Orthorhombic Fr2Sb2As from first principles

Fr2Sb2As was derived from Fr2Bi3 (Fmmm; itself a constructed crystal) by replacing Bi by Sb, then replacing 33.3% of the Sb by As in an ordered pattern.

How was it computed?
HSE06: hybrid DFT (VASP), gave the structure
r2SCAN: meta-GGA DFT (VASP), relaxed for itself
PET-MAD-S 1.6: machine-learned potential, relaxed for itself

Computing times, on virtual CPUs of a shared Intel Xeon server
Method | k-points | One run
HSE06 (VASP) | 2×2×2 | 5.5 min on 8 CPUs
r2SCAN (VASP) | 4×4×4 | 3.8 min on 8 CPUs
MN12-SX (VASP) | 2×2×2 | 5.8 min on 6 CPUs
PET-MAD-S 1.6 | n/a | under 1 s on 1 CPU
One run is the wall time to compute the 10-atom cell from scratch, at fixed geometry with those k-points, plus any analysis of its bands, orbitals and charges, which differs between methods. Semilocal runs correct the energies, forces and stresses of HSE06 (VASP) for a coarse k-mesh, and a single run's time leaves them out.

Spin-orbit coupling is left out of the properties listed below, though the crystal holds Sb. The HSE06 k-mesh is coarse, which can put its gap about 0.05 eV off.

Where are the atoms?
The crystal is orthorhombic (Fmmm). Its primitive cell in POSCAR format:
Fr2Sb2As
1.0
0 5.658 8.5988
5.1003 0 8.5988
5.1003 5.658 0
As Sb Fr
2 4 4
Direct
0.3451 0.3451 0.6549
0.6549 0.6549 0.3451
0.2003 0.6388 0.7997
0.7997 0.3612 0.2003
0.6388 0.2003 0.3612
0.3612 0.7997 0.6388
0.25 0.25 0.25
0.75 0.75 0.75
0.2368 0.7632 0.2368
0.7632 0.2368 0.7632

What is known of its stability?
At 0 K, PET-MAD-S 1.6 finds a vibration that is very soft or unstable. Its HSE06 energy of mixing from Fr2Sb3 and Fr2As3 in the Fmmm structure is +18 meV/atom.

What does the calculation predict?
Method | Band gap (eV) | Formation energy (eV/atom) | Volume per atom (Å³) | Harmonic-mean electron mass (m_e)
HSE06 | 0.77 | −0.381 | 49.63 | 1.302
r2SCAN | 0.59 | −0.475 | 49.23 | n/a
PET-MAD-S 1.6 | n/a | −0.447 | 49.63 | n/a

In HSE06 the gap is indirect; the valence edge is mainly Sb p; the conduction edge is mainly Sb p and As p. PBEsol in the program VASP disagrees on the band gap, giving 0.29 eV.